Relaxed surfaces of GeCuAsTe (Pca21)

Miller indices refer to the conventional cell with roughly a = 7.1 Å, b = 8.2 Å, c = 6.7 Å. A slab's termination, or an adsorbate's site, needn't be the most stable one. Unless it was free, the lattice is the bulk crystal's, which may come from another functional.

A (010) slab (8 As, 8 Cu, 8 Ge and 8 Te atoms), relaxed in r2SCAN+rVV10:
32
Lattice="6.6954 0 0 0 6.9859 0 0 0 28.561" pbc="T T F"
Te 2.563 0.365 6.984
Te 5.91 3.128 6.984
Cu 0.207 0.908 7.63
Cu 3.554 2.585 7.63
As 2.463 4.03 9.082
As 5.811 6.449 9.082
Ge 6.636 4.114 9.257
Ge 3.288 6.365 9.257
Ge 6.645 0.633 11.086
Ge 3.297 2.86 11.086
As 2.458 0.544 11.273
As 5.806 2.949 11.273
Cu 6.656 4.069 13.132
Cu 3.308 6.41 13.132
Te 2.485 4.008 13.259
Te 5.833 6.471 13.259
Te 2.485 0.515 15.302
Te 5.833 2.978 15.302
Cu 6.656 0.576 15.429
Cu 3.308 2.917 15.429
As 2.458 4.037 17.288
As 5.806 6.442 17.288
Ge 6.645 4.126 17.475
Ge 3.297 6.353 17.475
Ge 6.636 0.621 19.304
Ge 3.288 2.872 19.304
As 2.463 0.537 19.479
As 5.811 2.956 19.479
Cu 0.207 4.401 20.931
Cu 3.554 6.078 20.931
Te 2.563 3.858 21.577
Te 5.91 6.621 21.577

A (100) slab (8 As, 8 Cu, 8 Ge and 8 Te atoms), relaxed in r2SCAN+rVV10:
32
Lattice="6.6954 0 0 0 8.1933 0 0 0 26.0136" pbc="T T F"
Te 6.03 2.953 7.098
As 5.805 7.119 7.133
Cu 3.671 2.758 7.785
Te 2.358 4.875 8.008
Cu 6.572 5.202 8.262
Ge 3.767 6.961 8.321
Ge 6.618 0.806 8.438
As 2.476 0.872 8.401
Cu 3.297 5.458 10.394
Ge 3.296 1.102 10.697
Te 5.832 5.169 10.708
As 5.825 1.188 10.774
Te 2.518 3.336 11.763
As 2.453 7.226 11.789
Cu 0 3.073 11.862
Ge 6.622 7.342 11.895
Ge 3.274 7.342 14.119
Cu 3.348 3.073 14.152
As 5.801 7.226 14.225
Te 5.866 3.336 14.25
As 2.478 1.188 15.24
Ge 6.644 1.102 15.317
Te 2.485 5.169 15.305
Cu 6.645 5.458 15.62
Ge 3.27 0.806 17.576
As 5.824 0.872 17.613
Ge 0.419 6.961 17.693
Cu 3.224 5.202 17.752
Te 5.706 4.875 18.006
Cu 0.323 2.758 18.229
Te 2.683 2.953 18.916
As 2.457 7.119 18.881

A (001) slab (8 As, 8 Cu, 8 Ge and 8 Te atoms), relaxed in r2SCAN+rVV10 with the first 16 atoms held:
32
Lattice="6.9859 0 0 0 8.1933 0 0 0 25.1458" pbc="T T F"
As 2.949 1.107 10.478
Te 6.476 3.054 10.501
Te 2.983 5.139 10.501
As 6.442 7.086 10.478
Ge 0.637 0.884 11.319
Cu 4.071 2.97 11.32
Cu 0.578 5.224 11.32
Ge 4.13 7.309 11.319
As 0.543 1.107 13.825
Te 4.003 3.054 13.849
Te 0.51 5.139 13.849
As 4.036 7.086 13.825
Ge 2.856 0.884 14.667
Cu 6.408 2.97 14.668
Cu 2.915 5.224 14.668
Ge 6.348 7.309 14.667
As 0.457 1.06 7.099
Te 3.911 3.033 7.062
Te 0.418 5.16 7.062
As 3.95 7.133 7.099
Cu 6.301 2.964 7.944
Cu 2.808 5.23 7.944
Ge 2.738 0.864 7.985
Ge 6.231 7.329 7.985
As 2.948 0.937 17.114
As 6.441 7.256 17.114
Te 6.624 2.997 17.221
Te 3.131 5.196 17.221
Cu 4.14 2.912 17.329
Cu 0.647 5.281 17.329
Ge 0.761 0.82 18.346
Ge 4.254 7.373 18.346
